Crystal record: Y2Pd2O5 (P42/m)

This crystal was modelled from La2Ni2O5 (P42/m; itself a constructed crystal) by replacing La by Y, then replacing Ni by Co, then replacing Co by Pd.

PBEsol: plane-wave DFT (our DFT code), gave the structure
HSE06: hybrid DFT (VASP), at the PBEsol geometry
PET-OMat-S: machine-learned potential, relaxed for itself

Computing times, on virtual CPUs of a shared AMD EPYC server
Method | k-points | One run
PBEsol (our DFT code) | 5×5×6 | 50 s on 1 CPU
r2SCAN (our DFT code) | 5×5×6 | 51 s on 1 CPU
HSE06 (VASP) | 3×3×3 | not given
PET-OMat-S | n/a | under 1 s on 1 CPU
PBEsol+DMFT (w2dynamics) | 6×6×6 | not given
One run is the wall time to compute the 18-atom cell from scratch, at fixed geometry with those k-points, plus any analysis of its bands, orbitals and charges, which differs between methods. DMFT's k-points and times are for primitive cells, which can have fewer atoms, and one run covers its bands and all the iterations of its loop.

Property | Method and value
Band gap (eV) | PBEsol gives 1.33, HSE06 gives 3.06
Formation energy (eV/atom) | PBEsol gives −2.264
Volume per atom (Å³) | PBEsol gives 12.20, PET-OMat-S gives 12.74
Bulk modulus (GPa) | PBEsol gives 159, PET-OMat-S gives 136
Harmonic-mean electron mass (m_e) | PBEsol gives 1.381
Harmonic-mean hole mass (m_e) | PBEsol gives 2.92

In PBEsol the gap is indirect; the valence edge is mainly Pd d; the conduction edge is mainly Pd d and O p. The hybrid HSE06 in our DFT code has no result, as its electronic state failed the program's own checks. The hybrid HSE12s in our DFT code has no result, as its electronic state failed the program's own checks. Dynamical mean-field theory (PBEsol+DMFT in w2dynamics; U = 5.2 eV and J = 0.7 eV on Pd d; a static U of 8 eV on O p) describes the paramagnet at 600 K. Such results depend on U and J, and a gap is typically 0.6 eV off. The paramagnet is an insulator, whose states are 78% Pd d just below the gap and 63% just above. It has a gap of about 1.6 eV and no large unscreened d moment.

At 0 K, PBEsol finds no imaginary vibration at the zone centre.

The crystal is tetragonal (P42/m). Its primitive cell in POSCAR format:
Y2Pd2O5
1.0
6.363 0 0
0 6.363 0
0 0 5.4242
O Pd Y
10 4 4
Direct
0 0 0.25
0 0 0.75
0.1882 0.6053 0.2418
0.8118 0.3947 0.7582
0.3947 0.1882 0.7418
0.6053 0.8118 0.2582
0.8118 0.3947 0.2418
0.1882 0.6053 0.7582
0.6053 0.8118 0.7418
0.3947 0.1882 0.2582
0.4041 0.702 0
0.5959 0.298 0
0.298 0.4041 0.5
0.702 0.5959 0.5
0.1033 0.2559 0
0.8967 0.7441 0
0.7441 0.1033 0.5
0.2559 0.8967 0.5